Relaxed structures from a DFT study of SiMeCl3 adsorbed on β-Si3N4(0001) with 6.0 NH2 and 6.0 NH per nm²

They can include metastable forms and reference structures, such as a clean host or a free molecule. Learned potentials proposed many of the starting structures, and made any amorphous part.

A slab (CCl3H48N69Si46), relaxed in r2SCAN+rVV10 with the first 60 atoms held:
167
Lattice="13.1581 0 0 -6.5791 11.3953 0 0 0 30" pbc="T T F"
H 10.907 0.976 5
H 6.859 1.361 5
H 1.971 1.461 5
H 4.328 4.775 5
H 0.28 5.159 5
H 8.55 5.26 5
H -2.251 8.573 5
H 6.859 8.957 5
H 1.971 9.058 5
H 4.546 1.866 5.36
H -0.657 2.727 5.36
H 9.268 3.005 5.359
H -2.033 5.664 5.36
H 5.922 6.525 5.36
H 2.689 6.803 5.359
H 4.546 9.463 5.36
H -0.657 10.323 5.36
H -3.89 10.602 5.359
N 8.772 0 6.197
Si 10.487 0.212 6.197
Si 7.731 1.379 6.197
Si 1.52 2.207 6.197
N -0.203 2.392 6.197
N 4.609 2.426 6.197
N 8.752 2.779 6.197
N 2.193 3.798 6.197
Si 3.908 4.011 6.197
Si 1.152 5.177 6.197
Si 8.099 6.006 6.197
N -1.97 6.225 6.197
N 6.376 6.191 6.197
N 2.173 6.577 6.197
N -4.386 7.597 6.197
Si -2.672 7.809 6.197
Si 7.731 8.975 6.197
Si 1.52 9.804 6.197
N -0.203 9.989 6.197
N 4.609 10.023 6.197
N -4.406 10.375 6.197
N 4.386 0 7.649
N 10.985 1.02 7.649
N 1.97 1.372 7.649
N 6.782 1.406 7.649
Si 5.059 1.591 7.649
Si -1.152 2.42 7.649
Si 9.251 3.586 7.649
N -2.193 3.799 7.649
N 4.406 4.818 7.649
N 0.203 5.205 7.649
N 8.549 5.171 7.649
Si -1.52 5.389 7.649
Si 5.427 6.218 7.649
Si 2.672 7.384 7.649
N 4.386 7.597 7.649
N -2.173 8.617 7.649
N 1.97 8.969 7.649
N 6.782 9.003 7.649
Si 5.059 9.188 7.649
Si -1.152 10.017 7.649
Si -3.908 11.183 7.649
N 8.772 0 9.131
Si 10.493 0.2 9.102
Si 7.739 1.39 9.101
Si 1.506 2.208 9.101
N -0.219 2.392 9.095
N 4.617 2.413 9.095
N 8.76 2.792 9.095
N 2.192 3.798 9.13
Si 3.913 3.999 9.102
Si 1.159 5.189 9.102
Si 8.085 6.006 9.103
N -1.961 6.212 9.095
N 6.36 6.19 9.095
N 2.181 6.59 9.095
N -4.386 7.597 9.132
Si -2.665 7.797 9.102
Si 7.738 8.986 9.102
Si 1.506 9.804 9.102
N -0.219 9.989 9.095
N 4.618 10.01 9.095
N -4.398 10.388 9.095
N 10.991 1.003 10.556
N 1.952 1.375 10.554
N 6.794 1.419 10.554
Si 5.075 1.588 10.556
Si -1.164 2.409 10.556
Si 9.247 3.602 10.556
N -2.193 3.8 10.648
N 4.41 4.801 10.556
N 0.216 5.218 10.557
N 8.531 5.175 10.557
Si -1.503 5.386 10.557
Si 5.416 6.206 10.557
Si 2.667 7.399 10.557
N 4.386 7.597 10.649
N -2.168 8.6 10.558
N 1.952 8.973 10.557
N 6.795 9.015 10.556
Si 5.075 9.183 10.557
Si -1.163 10.005 10.557
Si -3.912 11.197 10.556
N 4.386 0 10.652
N -0.159 2.421 11.938
N 4.562 2.454 11.938
N 8.755 2.723 11.937
N 6.422 6.216 11.938
N -2.015 6.251 11.941
N 2.173 6.524 11.94
N -0.156 10.017 11.94
N 4.565 10.049 11.939
N -4.404 10.319 11.937
Si 10.479 0.227 12.02
Si 7.727 1.36 12.013
Si 1.536 2.21 12.014
Si 3.897 4.029 12.022
Si 1.144 5.161 12.021
Si 8.115 6.005 12.021
Si -2.682 7.823 12.02
Si 7.722 8.957 12.02
Si 1.539 9.804 12.02
N 2.193 3.798 12.18
N -4.386 7.595 12.186
N 2.195 11.394 12.181
H 4.136 1.822 12.614
H 9.512 2.678 12.619
H -0.495 3.101 12.618
H -2.431 5.618 12.623
H 2.93 6.478 12.622
H 6.076 6.884 12.626
H 4.149 9.416 12.621
H -3.649 10.273 12.619
H -0.494 10.695 12.622
N 10.915 1.13 13.427
N 6.722 1.3 13.422
N 2.09 1.369 13.421
N 4.331 4.928 13.43
N 0.148 5.084 13.431
N 8.674 5.173 13.43
N -2.241 8.728 13.43
N 6.724 8.89 13.429
N 2.1 8.975 13.428
H 1.755 0.421 13.532
H 6.086 2.079 13.534
H 11.893 1.342 13.562
H 8.361 4.221 13.562
H 5.311 5.12 13.579
H -0.518 5.83 13.576
H 1.794 8.023 13.568
H -1.256 8.921 13.555
H 6.055 9.633 13.569
H 10.483 0.811 14.283
H 7.248 1.154 14.274
H 1.976 1.9 14.275
H 3.887 4.612 14.281
H 0.646 4.86 14.281
H 8.606 5.706 14.285
H -2.657 8.379 14.283
H 7.21 8.658 14.283
H 2.054 9.512 14.283
H 4.253 0.643 14.801
C 4.345 0.454 15.872
H -1.33 11.265 16.05
H -3.099 11.267 16.198
Cl 6.039 3.155 16.305
Cl 2.747 3.172 16.491
Si 4.418 2.022 16.818
Cl 4.52 1.658 18.823

A slab (CCl3H48N69Si46), relaxed in r2SCAN+rVV10 with the first 60 atoms held:
167
Lattice="13.1581 0 0 -6.5791 11.3953 0 0 0 30" pbc="T T F"
H 10.907 0.976 5
H 6.859 1.361 5
H 1.971 1.461 5
H 4.328 4.775 5
H 0.28 5.159 5
H 8.55 5.26 5
H -2.251 8.573 5
H 6.859 8.957 5
H 1.971 9.058 5
H 4.546 1.866 5.36
H -0.657 2.727 5.36
H 9.268 3.005 5.359
H -2.033 5.664 5.36
H 5.922 6.525 5.36
H 2.689 6.803 5.359
H 4.546 9.463 5.36
H -0.657 10.323 5.36
H -3.89 10.602 5.359
N 8.772 0 6.197
Si 10.487 0.212 6.197
Si 7.731 1.379 6.197
Si 1.52 2.207 6.197
N -0.203 2.392 6.197
N 4.609 2.426 6.197
N 8.752 2.779 6.197
N 2.193 3.798 6.197
Si 3.908 4.011 6.197
Si 1.152 5.177 6.197
Si 8.099 6.006 6.197
N -1.97 6.225 6.197
N 6.376 6.191 6.197
N 2.173 6.577 6.197
N -4.386 7.597 6.197
Si -2.672 7.809 6.197
Si 7.731 8.975 6.197
Si 1.52 9.804 6.197
N -0.203 9.989 6.197
N 4.609 10.023 6.197
N -4.406 10.375 6.197
N 4.386 0 7.649
N 10.985 1.02 7.649
N 1.97 1.372 7.649
N 6.782 1.406 7.649
Si 5.059 1.591 7.649
Si -1.152 2.42 7.649
Si 9.251 3.586 7.649
N -2.193 3.799 7.649
N 4.406 4.818 7.649
N 0.203 5.205 7.649
N 8.549 5.171 7.649
Si -1.52 5.389 7.649
Si 5.427 6.218 7.649
Si 2.672 7.384 7.649
N 4.386 7.597 7.649
N -2.173 8.617 7.649
N 1.97 8.969 7.649
N 6.782 9.003 7.649
Si 5.059 9.188 7.649
Si -1.152 10.017 7.649
Si -3.908 11.183 7.649
Si 10.489 0.202 9.101
Si 7.739 1.387 9.102
Si 1.501 2.207 9.102
N -0.222 2.39 9.094
N 4.622 2.42 9.101
N 8.757 2.791 9.093
N 2.193 3.798 9.126
Si 3.909 3.999 9.093
Si 1.153 5.184 9.101
Si 8.091 6.007 9.101
N -1.963 6.211 9.095
N 6.363 6.186 9.092
N 2.186 6.582 9.101
N -4.384 7.597 9.125
Si -2.662 7.799 9.103
Si 7.742 8.989 9.102
Si 1.507 9.801 9.109
N -0.219 9.987 9.099
N 4.616 10.011 9.096
N -4.396 10.392 9.095
N 2.191 11.392 9.122
N 0.206 5.18 10.546
Si 5.416 6.22 10.539
N 10.982 0.999 10.554
N 1.952 1.386 10.554
N 6.8 1.424 10.558
Si 5.088 1.596 10.562
Si -1.173 2.405 10.553
Si 9.238 3.597 10.558
N 10.954 3.795 10.646
N 4.397 4.812 10.558
N 8.516 5.169 10.556
Si -1.51 5.378 10.555
Si 2.666 7.393 10.563
N 4.389 7.599 10.633
N -2.169 8.604 10.556
N 1.957 8.973 10.571
N 6.801 9.007 10.556
Si 5.083 9.185 10.552
Si -1.166 10.01 10.562
Si -3.908 11.212 10.552
N 4.39 0.015 10.652
N -0.174 2.404 11.933
N 8.742 2.733 11.944
N -2.018 6.254 11.931
N 4.563 10.048 11.931
N -4.404 10.335 11.921
Si 10.476 0.226 12.025
Si 7.725 1.364 12.028
Si 1.513 2.185 12.035
N 4.6 2.479 11.961
Si 3.851 3.992 11.977
Si 1.125 5.16 12.019
Si 8.124 6.004 12.022
N 6.406 6.239 11.956
N 2.17 6.519 11.956
Si -2.688 7.826 12.021
Si 7.742 8.976 12.022
Si 1.522 9.82 12.028
N -0.171 10.025 11.953
N 8.776 0.003 12.143
N 2.176 3.79 12.176
N 8.764 7.593 12.16
H 6.136 7.034 12.544
H 9.485 2.712 12.64
H -0.528 3.043 12.641
H -2.416 5.625 12.628
H -3.681 10.333 12.638
H -0.495 10.74 12.606
H 4.254 1.847 12.681
H 1.982 7.211 12.701
H 4.486 9.445 12.741
H 5.34 5.388 13.057
H 3.807 5.927 13.107
N 4.37 5.086 13.345
N 10.91 1.097 13.444
N 6.75 1.244 13.439
N 2.031 1.371 13.435
N 0.143 5.106 13.425
N 8.672 5.177 13.428
N -2.276 8.728 13.427
N 6.793 8.944 13.44
N 1.823 8.892 13.454
H 1.747 0.43 13.645
H 11.884 1.288 13.625
H 8.33 4.238 13.575
H -0.532 5.837 13.586
H -1.317 8.996 13.574
H 6.119 1.982 13.718
H 6.197 9.704 13.72
H 2.704 8.837 13.949
H 1.062 8.848 14.116
H 7.233 0.88 14.249
H 2.371 1.885 14.234
H 7.042 8.363 14.224
H 10.42 0.827 14.285
H 0.605 4.817 14.274
H 8.569 5.716 14.278
H -2.743 8.465 14.283
Cl 4.371 7.402 15.043
Si 4.323 5.029 15.172
Cl 4.359 2.822 15.268
H 2.077 5.936 15.574
Cl 6.207 5.137 16.05
C 2.701 5.193 16.072
H 2.184 4.24 16.173
H 2.918 5.585 17.068

A slab (CCl3H48N69Si46), relaxed in r2SCAN+rVV10 with the first 60 atoms held:
167
Lattice="13.1581 0 0 -6.5791 11.3953 0 0 0 30" pbc="T T F"
H 10.907 0.976 5
H 6.859 1.361 5
H 1.971 1.461 5
H 4.328 4.775 5
H 0.28 5.159 5
H 8.55 5.26 5
H -2.251 8.573 5
H 6.859 8.957 5
H 1.971 9.058 5
H 4.546 1.866 5.36
H -0.657 2.727 5.36
H 9.268 3.005 5.359
H -2.033 5.664 5.36
H 5.922 6.525 5.36
H 2.689 6.803 5.359
H 4.546 9.463 5.36
H -0.657 10.323 5.36
H -3.89 10.602 5.359
N 8.772 0 6.197
Si 10.487 0.212 6.197
Si 7.731 1.379 6.197
Si 1.52 2.207 6.197
N -0.203 2.392 6.197
N 4.609 2.426 6.197
N 8.752 2.779 6.197
N 2.193 3.798 6.197
Si 3.908 4.011 6.197
Si 1.152 5.177 6.197
Si 8.099 6.006 6.197
N -1.97 6.225 6.197
N 6.376 6.191 6.197
N 2.173 6.577 6.197
N -4.386 7.597 6.197
Si -2.672 7.809 6.197
Si 7.731 8.975 6.197
Si 1.52 9.804 6.197
N -0.203 9.989 6.197
N 4.609 10.023 6.197
N -4.406 10.375 6.197
N 4.386 0 7.649
N 10.985 1.02 7.649
N 1.97 1.372 7.649
N 6.782 1.406 7.649
Si 5.059 1.591 7.649
Si -1.152 2.42 7.649
Si 9.251 3.586 7.649
N -2.193 3.799 7.649
N 4.406 4.818 7.649
N 0.203 5.205 7.649
N 8.549 5.171 7.649
Si -1.52 5.389 7.649
Si 5.427 6.218 7.649
Si 2.672 7.384 7.649
N 4.386 7.597 7.649
N -2.173 8.617 7.649
N 1.97 8.969 7.649
N 6.782 9.003 7.649
Si 5.059 9.188 7.649
Si -1.152 10.017 7.649
Si -3.908 11.183 7.649
N 8.772 0 9.132
Si 10.493 0.2 9.102
Si 7.738 1.39 9.102
Si 1.506 2.208 9.102
N -0.219 2.392 9.095
N 4.618 2.413 9.095
N 8.76 2.792 9.095
N 2.193 3.798 9.13
Si 3.914 3.998 9.102
Si 1.159 5.189 9.101
Si 8.085 6.007 9.101
N -1.962 6.211 9.095
N 6.36 6.19 9.095
N 2.181 6.59 9.094
N -4.386 7.597 9.131
Si -2.665 7.797 9.102
Si 7.738 8.988 9.102
Si 1.506 9.804 9.102
N -0.219 9.989 9.095
N 4.618 10.01 9.095
N -4.399 10.389 9.095
N 4.386 0 10.65
N 10.99 1.003 10.557
N 1.951 1.376 10.557
N 6.795 1.419 10.558
Si 5.075 1.587 10.558
Si -1.162 2.409 10.557
Si 9.246 3.603 10.555
N 4.411 4.8 10.557
N 0.216 5.218 10.555
N 8.53 5.175 10.555
Si -1.503 5.386 10.557
Si 5.415 6.206 10.556
Si 2.667 7.399 10.556
N 4.386 7.596 10.647
N -2.169 8.6 10.557
N 1.952 8.973 10.556
N 6.795 9.016 10.557
Si 5.075 9.182 10.556
Si -1.164 10.005 10.557
Si -3.913 11.199 10.557
N -2.193 3.799 10.65
N -0.159 2.42 11.941
N 4.564 2.453 11.94
N 8.755 2.722 11.935
N 6.421 6.218 11.937
N -2.018 6.252 11.937
N 2.175 6.523 11.937
N -0.158 10.016 11.939
N 4.56 10.045 11.939
N -4.406 10.322 11.939
Si 10.476 0.223 12.016
Si 7.724 1.36 12.02
Si 1.537 2.208 12.021
Si 3.897 4.025 12.02
Si 1.145 5.161 12.018
Si 8.116 6.01 12.016
Si -2.681 7.825 12.021
Si 7.723 8.96 12.021
Si 1.536 9.803 12.02
N 2.193 3.797 12.181
N -4.386 7.597 12.184
N 2.194 11.392 12.185
H 4.146 1.82 12.622
H 9.514 2.678 12.613
H -0.491 3.107 12.618
H -2.42 5.619 12.627
H 2.93 6.479 12.62
H 6.082 6.895 12.62
H 4.14 9.412 12.618
H -3.652 10.282 12.624
H -0.501 10.688 12.624
N 10.925 1.119 13.432
N 6.728 1.295 13.431
N 2.099 1.379 13.43
N 4.334 4.929 13.427
N 0.139 5.09 13.416
N 8.668 5.166 13.422
N -2.243 8.724 13.431
N 6.722 8.888 13.428
N 2.096 8.971 13.429
H 11.91 1.329 13.532
H 1.782 0.431 13.572
H 6.056 2.037 13.568
H 8.305 4.233 13.557
H 5.311 5.137 13.569
H -0.523 5.836 13.565
H 1.784 8.02 13.561
H -1.263 8.921 13.574
H 6.054 9.633 13.563
H 10.564 0.705 14.282
H 7.217 1.069 14.285
H 2.038 1.92 14.282
H 3.889 4.622 14.281
H 0.604 4.832 14.275
H 8.636 5.707 14.275
H -2.685 8.406 14.282
H 7.217 8.675 14.283
H 2.023 9.505 14.284
H 9.678 2.921 14.956
C 9.548 3.041 16.033
Cl -1.963 5.793 16.097
Cl -0.433 2.846 16.209
H 8.652 3.632 16.232
H 9.427 2.056 16.488
Si -2.129 3.86 16.738
Cl -2.223 3.895 18.777
